Relaxed crystal structures

ZnAlAsSe (Pmn21), relaxed in r2SCAN:
{"group": "Pmn2_1", "cell": {"a": 4.009, "b": 8.009, "c": 5.676}, "sites": [["Al", "2a", 0, 0.1208, 0], ["Zn", "2a", 0, 0.6364, 0.0041], ["As", "2a", 0, 0.8755, 0.7446], ["Se", "2a", 0, 0.3764, 0.7634]]}

ZnAlAsS (Pca21), relaxed in r2SCAN:
{"group": "Pca2_1", "cell": {"a": 6.769, "b": 7.778, "c": 6.436}, "sites": [["Al", "4a", 0.0753, 0.1304, 0], ["Zn", "4a", 0.0873, 0.6275, 0.0227], ["As", "4a", 0.0857, 0.13, 0.3774], ["S", "4a", 0.0822, 0.6199, 0.3943]]}
